Relaxed point defects in CsRbAlTlS4 (C2/c)

Each is one defect in a periodic cell, named by the atoms that it adds and removes. Nearby atoms may have rearranged, and its site needn't be the most stable one. Unless it was free, the lattice is the bulk crystal's, which may come from another functional.

Be in place of one Al atom (Al7BeCs8Rb8S32Tl8, charge -1), loosely relaxed in r2SCAN:
64
Lattice="0 -11.0424 0 -11.0466 0 -0.066 2.7207 0 -15.7861" pbc="T T T"
S -3.473 -3.358 -14.679
S 2.131 -8.81 -14.598
S -0.969 -0.682 -14.575
S -6.518 -6.349 -14.546
Cs -3.425 -9.066 -14.054
Rb -0.572 -6.329 -14.064
Rb -6.312 -0.595 -14.126
Cs 2.205 -3.656 -13.998
Al -2.195 -2.102 -13.274
Tl 0.687 -10.284 -13.177
Be -7.735 -7.635 -13.25
Tl -4.958 -4.896 -13.22
S -6.298 -8.779 -12.186
S -0.703 -3.326 -12.113
S -8.961 -6.457 -11.948
S -3.442 -6.412 -11.873
S -9.005 -0.904 -11.899
S -3.484 -0.859 -11.882
S -6.241 -3.336 -11.666
S -0.746 -8.866 -11.617
Tl -7.544 -10.284 -10.661
Tl -2.032 -4.816 -10.56
Al 0.779 -7.624 -10.499
Al -4.774 -2.101 -10.499
Rb -6.333 -6.308 -9.775
Cs -9.108 -3.606 -9.763
Cs -3.631 -9.106 -9.73
Rb -0.696 -0.667 -9.664
S -6.014 -0.724 -9.167
S -9.06 -8.895 -9.089
S -0.457 -6.243 -9.127
S -3.48 -3.316 -9.064
S -4.791 -7.684 -6.784
S -2.324 -10.3 -6.705
S -7.851 -4.787 -6.736
S 0.727 -2.173 -6.747
Rb -7.59 -10.356 -6.299
Cs 0.785 -7.463 -6.15
Rb -2.059 -4.828 -6.248
Cs -4.741 -1.938 -6.189
Al -9.066 -3.417 -5.376
Al -3.539 -8.929 -5.345
Tl -6.281 -6.215 -5.312
Tl -0.755 -0.689 -5.277
S -2.053 -7.716 -4.166
S -7.579 -2.2 -4.203
S -4.837 -10.176 -3.977
S -10.366 -4.655 -4
S -4.875 -4.611 -3.971
S 0.652 -10.131 -3.936
S -7.621 -7.715 -3.778
S -2.097 -2.185 -3.742
Tl -3.422 -6.202 -2.673
Tl -8.945 -0.686 -2.709
Al -6.136 -8.932 -2.603
Al -0.619 -3.406 -2.563
Cs -10.451 -7.469 -1.744
Cs -4.933 -1.945 -1.744
Rb -2.085 -10.336 -1.602
Rb -7.638 -4.86 -1.641
S -7.362 -10.323 -1.274
S -4.883 -7.677 -1.176
S -1.85 -4.789 -1.232
S -10.41 -2.153 -1.204

Be in place of one Al atom (Al7BeCs8Rb8S32Tl8, charge +1), loosely relaxed in r2SCAN:
64
Lattice="0 -11.0424 0 -11.0466 0 -0.066 2.7207 0 -15.7861" pbc="T T T"
S -3.417 -3.368 -14.651
S -6.522 -6.154 -14.601
S -0.893 -0.733 -14.591
Rb -5.975 -0.997 -14.346
S -8.313 -9.163 -14.196
Rb -0.949 -5.963 -14.196
Cs -3.458 -9.031 -14.1
Cs 2.092 -3.503 -14.054
Be -7.684 -7.228 -13.288
Tl -5.01 -4.757 -13.16
Al -2.17 -2.088 -13.243
Tl 0.562 -10.464 -12.986
S -6.787 -9.131 -12.792
S -8.912 -6.267 -12.002
S -0.735 -3.331 -12.038
S -3.436 -0.769 -11.916
S -0.686 -8.669 -11.821
S -3.638 -6.417 -11.837
S -6.293 -3.182 -11.649
S 1.911 -0.995 -11.623
Al 0.836 -7.515 -10.611
Tl -2.123 -4.843 -10.558
Tl -7.653 -10.4 -10.541
Al -4.744 -1.998 -10.539
Cs -9.171 -3.694 -9.672
Cs -3.323 -8.955 -9.587
Rb -6.185 -5.998 -9.479
Rb -0.904 -0.877 -9.474
S -8.929 -8.69 -9.198
S -0.505 -6.289 -9.2
S -5.827 -0.477 -9.218
S -3.537 -3.283 -9.086
S -4.796 -7.684 -6.759
S -2.333 -10.35 -6.67
S -7.836 -4.799 -6.697
S 0.734 -2.192 -6.735
Rb -7.56 -10.292 -6.222
Cs 0.79 -7.471 -6.157
Rb -2.067 -4.827 -6.176
Cs -4.777 -1.955 -6.172
Al -3.544 -8.946 -5.334
Tl -6.283 -6.237 -5.255
Al -9.069 -3.431 -5.35
Tl -0.742 -0.729 -5.254
S -2.039 -7.746 -4.166
S -7.58 -2.205 -4.192
S -4.857 -10.198 -3.984
S -10.362 -4.694 -3.99
S 0.647 -10.132 -3.943
S -4.876 -4.627 -3.936
S -2.109 -2.237 -3.755
S -7.626 -7.717 -3.714
Tl -3.411 -6.23 -2.683
Tl -8.952 -0.685 -2.724
Al -6.123 -8.951 -2.58
Al -0.621 -3.439 -2.565
Rb -2.138 -10.414 -1.83
Cs -4.95 -1.96 -1.781
Cs -10.467 -7.536 -1.708
Rb -7.678 -4.804 -1.726
S -7.365 -10.343 -1.26
S -4.805 -7.753 -1.159
S -1.832 -4.838 -1.224
S -10.437 -2.14 -1.224

Be in place of one Al atom (Al7BeCs8Rb8S32Tl8, atomic moments summing to 0.6 μB), loosely relaxed in r2SCAN:
64
Lattice="0 -11.0424 0 -11.0466 0 -0.066 2.7207 0 -15.7861" pbc="T T T"
S -3.436 -3.376 -14.654
S -6.59 -6.195 -14.578
S -0.912 -0.728 -14.578
S -8.563 -9.041 -14.467
Rb -6.13 -0.863 -14.214
Cs -3.394 -9.086 -14.085
Rb -0.812 -6.109 -14.091
Cs 2.105 -3.551 -14.03
Be -7.753 -7.405 -13.269
Tl -5.01 -4.826 -13.197
Al -2.179 -2.102 -13.246
Tl 0.676 -10.369 -13.118
S -6.5 -8.936 -12.52
S -8.986 -6.35 -11.994
S -0.736 -3.344 -12.05
S -3.468 -0.821 -11.898
S -3.581 -6.431 -11.85
S -0.713 -8.813 -11.708
S 2.001 -0.95 -11.731
S -6.27 -3.276 -11.632
Tl -7.561 -10.323 -10.648
Al 0.79 -7.578 -10.558
Tl -2.113 -4.849 -10.543
Al -4.76 -2.056 -10.508
Cs -3.499 -9.05 -9.662
Rb -6.346 -6.23 -9.663
Cs -9.162 -3.649 -9.719
Rb -0.758 -0.718 -9.599
S -8.97 -8.782 -9.164
S -0.509 -6.292 -9.161
S -5.926 -0.599 -9.188
S -3.501 -3.29 -9.062
S -4.786 -7.688 -6.773
S -2.312 -10.316 -6.691
S -7.844 -4.801 -6.726
S 0.743 -2.176 -6.743
Rb -7.576 -10.336 -6.268
Cs 0.79 -7.474 -6.157
Rb -2.062 -4.83 -6.217
Cs -4.75 -1.937 -6.179
Al -9.06 -3.428 -5.367
Al -3.531 -8.937 -5.338
Tl -6.28 -6.23 -5.29
Tl -0.741 -0.71 -5.268
S -2.038 -7.73 -4.162
S -7.571 -2.213 -4.196
S -4.828 -10.188 -3.971
S -10.359 -4.676 -3.999
S -4.874 -4.619 -3.964
S 0.66 -10.136 -3.939
S -7.617 -7.726 -3.752
S -2.098 -2.213 -3.753
Tl -3.416 -6.213 -2.683
Tl -8.936 -0.69 -2.716
Al -6.122 -8.945 -2.591
Al -0.616 -3.427 -2.566
Cs -4.936 -1.961 -1.761
Rb -2.063 -10.407 -1.707
Cs -10.457 -7.495 -1.734
Rb -7.647 -4.844 -1.681
S -7.348 -10.343 -1.266
S -4.851 -7.7 -1.166
S -1.845 -4.812 -1.229
S -10.422 -2.146 -1.217
